Relaxed structures: Cmcm CaAg(010) on P-3m1 SrMg2Bi2(0001)

2 cells of CaAg(010) on 2 of SrMg2Bi2(0001), with [001] along [11-20]; the film is strained by +4.4% and +2.1% in the plane and −2.8% along its normal. The learned potential PET-MAD placed the film on the substrate, for up to three pairs of terminations. DFT then relaxed up to 6 Å on each side of the interface, with the rest of the substrate held and the rest of the film rigid, and the same atoms of each slab alone.

The interface (12 Ag, 12 Bi, 12 Ca, 12 Mg and 6 Sr atoms), relaxed in r2SCAN+rVV10:
54
Lattice="4.7958 0 0 0 8.3066 0 0 0 51.2" pbc="T T F"
Mg 2.395 1.388 6.777
Mg 4.793 5.541 6.777
Bi 0 2.771 7.349
Bi 2.398 6.924 7.349
Sr 0.004 0.002 9.477
Sr 2.402 4.156 9.477
Bi 2.398 1.384 11.507
Bi 0 5.538 11.507
Mg 0 2.769 12.468
Mg 2.398 6.922 12.468
Mg 2.398 1.384 14.458
Mg 0 5.538 14.458
Bi 0 2.769 15.419
Bi 2.398 6.922 15.419
Sr 0 0 17.432
Sr 2.398 4.153 17.432
Bi 2.398 1.384 19.446
Bi 0 5.538 19.446
Mg 0 2.769 20.407
Mg 2.398 6.922 20.407
Mg 2.398 1.384 22.397
Mg 0 5.538 22.397
Bi 0 2.769 23.358
Bi 2.398 6.922 23.358
Sr 2.331 4.144 25.371
Sr 0.063 8.298 25.37
Bi 2.668 1.393 27.46
Bi 4.518 5.546 27.461
Mg 0.408 2.822 28.41
Mg 1.979 6.98 28.408
Ca 3.591 0.678 30.536
Ca 3.577 4.827 30.53
Ag 1.092 2.758 31.243
Ag 1.282 6.913 31.239
Ag 3.524 2.743 32.849
Ag 3.646 6.891 32.847
Ca 1.186 0.65 33.607
Ca 1.185 4.805 33.606
Ca 3.583 2.723 35.981
Ca 3.583 6.876 35.981
Ag 1.185 0.649 36.744
Ag 1.185 4.802 36.744
Ag 3.583 0.646 38.31
Ag 3.583 4.799 38.31
Ca 1.184 2.722 39.072
Ca 1.184 6.875 39.072
Ca 3.584 0.644 41.441
Ca 3.584 4.798 41.441
Ag 1.19 2.727 42.185
Ag 1.19 6.88 42.185
Ag 3.589 2.722 43.736
Ag 3.589 6.875 43.736
Ca 1.189 0.645 44.466
Ca 1.189 4.798 44.466

The strained slab of Cmcm CaAg(010) alone (12 Ag and 12 Ca atoms), relaxed in r2SCAN+rVV10:
24
Lattice="4.7958 0 0 0 8.3066 0 0 0 28" pbc="T T F"
Ca 3.584 0.627 7.06
Ca 3.584 4.78 7.06
Ag 1.187 2.706 7.79
Ag 1.187 6.859 7.79
Ag 3.584 2.708 9.342
Ag 3.584 6.861 9.342
Ca 1.186 0.628 10.086
Ca 1.186 4.781 10.086
Ca 3.583 2.703 12.455
Ca 3.583 6.857 12.455
Ag 1.185 0.63 13.217
Ag 1.185 4.783 13.217
Ag 3.583 0.626 14.784
Ag 3.583 4.78 14.784
Ca 1.184 2.702 15.546
Ca 1.184 6.856 15.546
Ca 3.583 0.625 17.915
Ca 3.583 4.778 17.915
Ag 1.19 2.708 18.659
Ag 1.19 6.861 18.659
Ag 3.589 2.703 20.21
Ag 3.589 6.856 20.21
Ca 1.189 0.626 20.94
Ca 1.189 4.779 20.94
